Relaxed point defects in SrHfSe3 (Pnma)

Each is one defect in a periodic cell, named by the atoms that it adds and removes. Nearby atoms may have rearranged, and its site needn't be the most stable one. Unless it was free, the lattice is the bulk crystal's, which may come from another functional.

Hf in place of one Se atom (Hf13Se35Sr12, charge -1, atomic moments summing to 0.6 μB), loosely relaxed in r2SCAN+rVV10:
60
Lattice="-8.9373 -3.9396 0 0 -11.8189 0 0 3.9396 14.458" pbc="T T T"
Se -2.999 -10.816 0.117
Se -2.983 -6.904 0.126
Se -2.975 -2.948 0.104
Hf -7.412 -14.76 0.818
Hf -7.413 -10.833 0.857
Hf -7.425 -6.893 0.868
Se -0.135 -8.885 1.575
Se -0.175 -4.923 1.567
Se -0.158 -0.943 1.586
Sr -3.776 -4.952 2.443
Sr -3.718 -12.777 2.459
Sr -3.962 -8.86 2.623
Se -6.365 -10.884 3.164
Se -6.375 -6.815 3.172
Se -1.938 -10.792 4.095
Se -1.925 -6.86 4.073
Se -1.971 -3.019 4.069
Sr -8.688 -12.727 4.732
Sr -8.404 -8.858 4.7
Sr -8.758 -5.008 4.748
Hf -5.804 -2.96 4.994
Se -4.603 -0.813 5.49
Se -4.632 -5.112 5.577
Se -4.625 -8.843 5.716
Hf -3.027 -10.92 6.516
Hf -2.928 -6.879 6.505
Hf -3.185 -2.945 6.456
Se -7.584 -2.972 6.939
Se -7.47 -10.843 7.015
Se -7.499 -6.883 7.028
Se -1.466 -8.873 7.419
Se -1.447 -4.931 7.4
Se -1.489 -0.987 7.446
Hf -5.852 -1.07 7.833
Hf -5.905 -4.86 7.923
Hf -5.984 -8.859 7.999
Se -4.33 -10.838 8.816
Se -4.317 -6.88 8.799
Se -4.242 -2.977 8.861
Sr -0.446 -6.9 9.72
Sr -0.533 -2.959 9.698
Sr -0.545 0.988 9.81
Se -7.059 -4.908 10.287
Se -7.037 -1.017 10.259
Se -7.052 -8.85 10.364
Se -2.557 -8.836 11.311
Se -2.541 -4.941 11.315
Se -2.57 -0.993 11.326
Sr -5.06 0.972 11.834
Sr -5.051 -6.871 11.856
Sr -5.091 -2.946 11.861
Se -8.699 -6.901 12.898
Se -8.692 -2.934 12.906
Se -8.655 -10.837 12.96
Hf -1.477 -4.909 13.618
Hf -1.426 -0.991 13.593
Hf -1.474 2.949 13.608
Se -5.891 -4.911 14.346
Se -5.87 -8.883 14.366
Se -5.874 -0.964 14.386

Hf in place of one Sr atom (Hf13Se36Sr11, charge +2), loosely relaxed in r2SCAN+rVV10:
60
Lattice="-8.9373 -3.9396 0 0 -11.8189 0 0 3.9396 14.458" pbc="T T T"
Se -3.108 -10.758 0.195
Se -3.049 -2.978 0.155
Se -3.031 -6.952 0.261
Hf -7.438 -14.737 0.782
Hf -7.444 -10.874 0.795
Hf -7.481 -6.901 0.988
Se -0.143 -8.872 1.546
Se -0.178 -4.943 1.54
Se -0.191 -0.964 1.533
Sr -3.945 -12.818 2.564
Sr -3.804 -4.93 2.605
Sr -3.825 -8.855 2.661
Se -6.309 -10.783 3.075
Se -6.313 -3.016 3.069
Se -6.305 -6.884 3.181
Se -1.851 -10.839 4.086
Se -1.826 -6.895 4.121
Se -1.861 -2.946 4.093
Sr -8.327 -12.803 4.661
Sr -8.372 -8.867 4.727
Sr -8.396 -4.922 4.702
Se -4.65 -0.984 5.646
Se -4.649 -8.859 5.699
Se -4.628 -4.928 5.661
Hf -2.954 -10.812 6.389
Hf -2.939 -6.914 6.425
Hf -2.916 -2.961 6.431
Se -7.457 -6.862 7.144
Se -7.47 -2.955 7.111
Se -7.46 -10.863 7.152
Se -1.42 -8.864 7.378
Se -1.414 -4.925 7.378
Se -1.422 -0.982 7.358
Hf -5.856 -4.886 7.97
Hf -5.858 -1.024 7.965
Hf -5.965 -8.859 8.112
Se -4.252 -10.858 8.795
Se -4.259 -6.873 8.808
Se -4.237 -2.953 8.811
Sr -0.783 0.97 9.722
Sr -0.571 -6.869 9.822
Sr -0.573 -2.967 9.809
Se -7.017 -8.868 10.424
Se -7.045 -4.832 10.417
Se -7.048 -1.062 10.419
Se -2.61 -8.842 11.342
Se -2.552 -4.889 11.294
Se -2.576 -1.052 11.317
Sr -4.961 -6.801 11.867
Sr -4.93 0.91 11.882
Hf -6.579 -2.944 12.14
Se -8.812 -10.851 12.915
Se -8.778 -6.887 12.903
Se -0.002 0.988 12.93
Hf -1.525 -4.894 13.573
Hf -1.654 -8.729 13.696
Hf -1.654 -1.13 13.656
Se -5.99 -4.759 14.105
Se -5.978 -1.144 14.11
Se -5.931 -8.868 14.236

Hf in place of one Sr atom (Hf13Se36Sr11, charge +1, atomic moments summing to 0.6 μB), loosely relaxed in r2SCAN+rVV10:
60
Lattice="-8.9373 -3.9396 0 0 -11.8189 0 0 3.9396 14.458" pbc="T T T"
Se -3.04 -2.983 0.15
Se -3.113 -10.752 0.201
Se -3.041 -6.949 0.271
Hf -7.444 -14.73 0.765
Hf -7.44 -10.878 0.78
Hf -7.49 -6.901 0.939
Se -0.155 -8.868 1.549
Se -0.193 -4.94 1.546
Se -0.214 -0.968 1.546
Sr -3.941 -12.818 2.537
Sr -3.818 -8.856 2.645
Sr -3.798 -4.924 2.584
Se -6.3 -10.79 3.076
Se -6.295 -6.884 3.145
Se -6.307 -3.01 3.064
Se -1.849 -10.839 4.101
Se -1.824 -6.894 4.135
Se -1.856 -2.946 4.102
Sr -8.315 -12.803 4.637
Sr -8.358 -8.866 4.696
Sr -8.381 -4.921 4.673
Se -4.64 -0.984 5.648
Se -4.642 -8.857 5.694
Se -4.625 -4.929 5.66
Hf -2.951 -10.813 6.402
Hf -2.937 -6.911 6.437
Hf -2.914 -2.965 6.435
Se -7.463 -10.86 7.14
Se -7.46 -6.865 7.127
Se -7.466 -2.954 7.093
Se -1.42 -8.864 7.394
Se -1.409 -4.925 7.39
Se -1.419 -0.983 7.369
Hf -5.867 -4.888 7.974
Hf -5.867 -1.021 7.969
Hf -5.964 -8.857 8.1
Se -4.255 -10.855 8.802
Se -4.263 -6.873 8.814
Se -4.245 -2.955 8.808
Sr -0.577 -6.873 9.842
Sr -0.578 -2.967 9.831
Sr -0.796 0.969 9.755
Se -7.021 -8.869 10.407
Se -7.053 -4.827 10.41
Se -7.048 -1.065 10.415
Se -2.616 -8.836 11.349
Se -2.566 -4.892 11.301
Se -2.585 -1.058 11.323
Sr -4.974 -6.804 11.888
Sr -4.932 0.909 11.908
Hf -6.556 -2.944 12.174
Se -8.799 -10.846 12.903
Se -8.768 -6.898 12.902
Se -0.003 0.986 12.925
Hf -1.531 -4.901 13.592
Hf -1.645 -8.715 13.714
Hf -1.641 -1.146 13.672
Se -5.993 -4.777 14.104
Se -5.985 -1.119 14.114
Se -5.926 -8.871 14.227
